Relaxed surfaces of Li5Ta6Se12 (P-31m)

Miller indices refer to the conventional cell with roughly a = 6.1 Å, c = 13.6 Å. A slab's termination, or an adsorbate's site, needn't be the most stable one. Unless it was free, the lattice is the bulk crystal's, which may come from another functional.

A (0001) slab (5 Li, 12 Se and 6 Ta atoms), relaxed in r2SCAN:
23
Lattice="6.0402 0 0 -3.0201 5.2309 0 0 0 28.6534" pbc="T T F"
Li 3.02 1.744 8.003
Se 0.959 1.744 9.239
Se -1.989 3.528 9.239
Se 1.03 5.19 9.239
Ta 2.022 0.016 10.893
Ta 5.016 1.743 10.893
Ta 2.023 3.472 10.893
Se 0.996 1.744 12.565
Se -2.007 3.496 12.565
Se 1.011 5.221 12.565
Li 0 0 14.327
Li 3.02 1.744 14.314
Li 0 3.487 14.339
Se 2.009 0.01 16.089
Se 5.027 1.735 16.089
Se 2.024 3.487 16.089
Ta 0.997 1.759 17.76
Ta -1.996 3.488 17.76
Ta 0.998 5.215 17.76
Se 1.99 0.041 19.414
Se 5.01 1.703 19.414
Se 2.061 3.487 19.414
Li 0 3.487 20.651

A (11-20) slab (20 Li, 48 Se and 24 Ta atoms), relaxed in r2SCAN:
92
Lattice="10.4619 0 0 0 13.7534 0 0 0 27.9874" pbc="T T F"
Se 1.741 0.738 7.685
Se 5.231 0.706 7.716
Se 8.721 0.738 7.685
Se 5.231 4.23 8.081
Se 1.745 4.26 8.075
Se 8.717 4.26 8.075
Ta 0 2.407 8.647
Ta 3.49 2.401 8.644
Ta 6.971 2.401 8.644
Li 0 12.996 8.993
Li 3.489 12.955 8.963
Li 6.973 12.955 8.963
Li 2.072 6.426 9.493
Li 8.39 6.426 9.493
Se 1.76 8.721 10.506
Se 5.231 8.737 10.546
Se 8.702 8.721 10.506
Ta 1.747 3.572 10.623
Ta 5.231 3.599 10.613
Ta 8.715 3.572 10.623
Se 1.751 11.928 10.613
Se 8.711 11.928 10.613
Se 5.231 12.014 10.659
Se 0 1.696 11.181
Se 3.493 1.713 11.19
Se 6.969 1.713 11.19
Se 0 5.351 11.343
Se 3.51 5.328 11.389
Se 6.952 5.328 11.389
Ta 0 10.259 11.636
Ta 3.533 10.27 11.648
Ta 6.929 10.27 11.648
Li 1.749 13.638 12.424
Li 8.713 13.638 12.424
Li 1.776 7.085 12.465
Li 8.686 7.085 12.465
Li 5.231 13.687 12.474
Ta 0 3.508 13.299
Ta 3.477 3.509 13.304
Ta 6.985 3.509 13.304
Se 0 8.627 13.632
Se 3.508 8.621 13.628
Se 6.954 8.621 13.628
Se 0 11.931 13.682
Se 3.492 11.949 13.704
Se 6.97 11.949 13.704
Se 1.739 1.805 14.283
Se 5.231 1.822 14.305
Se 8.723 1.805 14.283
Se 1.723 5.132 14.359
Se 5.231 5.126 14.355
Se 8.739 5.132 14.359
Ta 1.754 10.244 14.683
Ta 5.231 10.246 14.689
Ta 8.708 10.244 14.683
Li 0 0.066 15.514
Li 3.455 6.668 15.523
Li 7.007 6.668 15.523
Li 3.482 0.115 15.564
Li 6.98 0.115 15.564
Ta 1.698 3.484 16.339
Ta 8.764 3.484 16.339
Ta 5.231 3.494 16.351
Se 1.721 8.426 16.598
Se 5.231 8.403 16.645
Se 8.741 8.426 16.598
Se 1.738 12.04 16.798
Se 8.724 12.04 16.798
Se 5.231 12.057 16.807
Se 0 1.739 17.328
Se 3.48 1.825 17.374
Se 6.981 1.825 17.374
Se 0 5.016 17.442
Ta 0 10.154 17.375
Ta 3.484 10.181 17.364
Ta 6.978 10.181 17.364
Se 3.471 5.033 17.481
Se 6.991 5.033 17.481
Li 3.159 7.327 18.494
Li 7.303 7.327 18.494
Li 1.742 0.799 19.024
Li 5.231 0.757 18.994
Li 8.72 0.799 19.024
Ta 5.231 11.346 19.34
Ta 1.74 11.353 19.343
Ta 8.721 11.353 19.343
Se 0 9.523 19.906
Se 3.486 9.494 19.913
Se 6.976 9.494 19.913
Se 0 13.047 20.271
Se 3.49 13.016 20.303
Se 6.972 13.016 20.303

A (11-23) slab (25 Li, 60 Se and 30 Ta atoms), relaxed in r2SCAN with the first 43 atoms held:
115
Lattice="10.4619 0 0 -5.2309 16.4695 0 0 0 27.5101" pbc="T T F"
Se 1.744 4.243 11.943
Se 5.231 4.243 11.943
Se 8.718 4.243 11.943
Se -3.491 12.773 12.349
Se 3.491 12.773 12.349
Ta -1.743 14.707 12.283
Ta 1.743 14.707 12.283
Ta 5.231 14.707 12.283
Se 0 12.776 12.355
Li -1.744 10.727 12.494
Li 1.744 10.727 12.494
Se 0 8.677 12.633
Se 3.491 8.681 12.639
Se 6.971 8.681 12.639
Ta -1.743 6.747 12.705
Ta 1.743 6.747 12.705
Ta 5.231 6.747 12.705
Se 0 0.741 13.045
Se 3.487 0.741 13.045
Se 6.974 0.741 13.045
Li 0 3.323 13.755
Li 3.487 3.323 13.755
Li 6.975 3.323 13.755
Se 0 5.904 14.465
Se 3.487 5.905 14.465
Se 6.974 5.905 14.465
Ta -3.488 16.369 14.805
Ta 0 16.368 14.805
Ta 3.488 16.369 14.805
Se -1.74 14.434 14.871
Se 1.74 14.434 14.871
Se 5.231 14.438 14.877
Li -3.487 12.388 15.016
Li 3.487 12.388 15.016
Ta 0 8.408 15.227
Ta 3.488 8.408 15.227
Ta 6.974 8.408 15.227
Se -1.74 10.343 15.161
Se 1.74 10.343 15.161
Se 5.231 10.339 15.155
Se 1.744 2.403 15.567
Se 5.231 2.403 15.567
Se 8.718 2.403 15.567
Se -0.026 4.97 7.747
Se 3.506 4.98 7.751
Se 6.97 5.014 7.796
Li 1.719 6.693 7.809
Se -1.734 13.549 7.911
Se 1.749 13.555 7.915
Se 5.239 13.615 7.912
Li -1.757 15.852 8.594
Li 1.752 15.861 8.597
Li 5.231 15.897 8.6
Se -0.006 1.787 9.232
Se 3.488 1.777 9.197
Ta 1.743 3.68 9.159
Ta 5.244 3.683 9.171
Ta 8.696 3.688 9.174
Se 6.972 1.774 9.271
Ta -3.469 12.938 9.729
Ta 0.005 12.911 9.738
Ta 3.491 12.934 9.725
Se 5.25 11.055 9.82
Se -1.713 11.014 9.911
Se 1.73 11.013 9.895
Li 6.988 9.301 9.995
Se -1.729 7.385 10.14
Se 1.731 7.439 10.143
Se 5.225 7.377 10.108
Li 3.532 9.366 10.154
Ta 0 5.529 10.397
Ta 3.479 5.518 10.399
Ta 6.978 5.528 10.401
Se -3.487 15.427 10.495
Se 0.002 15.416 10.489
Se 3.487 15.424 10.496
Li 1.749 1.403 11.162
Li 5.205 1.393 11.173
Li 8.734 1.404 11.182
Li 1.727 5.241 16.328
Li 8.713 5.242 16.348
Li 5.257 5.253 16.337
Se -1.744 7.688 17.015
Se 1.743 7.691 17.014
Se 5.229 7.699 17.021
Ta 0 1.117 17.113
Ta 3.484 1.118 17.109
Ta 6.983 1.128 17.111
Li 1.699 13.749 17.356
Se -3.502 15.73 17.37
Se 0.006 15.738 17.402
Se 3.5 15.676 17.367
Li -1.757 13.814 17.515
Se -3.518 12.101 17.599
Se 3.5 12.102 17.615
Se -0.019 12.06 17.69
Ta -1.762 10.177 17.781
Ta 1.74 10.181 17.785
Ta 5.226 10.204 17.772
Se 3.49 4.872 18.239
Ta 1.766 2.957 18.336
Ta 5.217 2.962 18.34
Se 0.006 4.859 18.278
Se 6.974 4.869 18.313
Ta 8.719 2.966 18.351
Li 0 7.218 18.91
Li 3.479 7.254 18.914
Li 6.988 7.263 18.916
Se -0.008 9.5 19.598
Se 3.482 9.561 19.596
Se 6.965 9.566 19.599
Se 3.492 1.631 19.714
Li 3.512 16.422 19.701
Se 0.026 1.676 19.763
Se 6.956 1.665 19.759
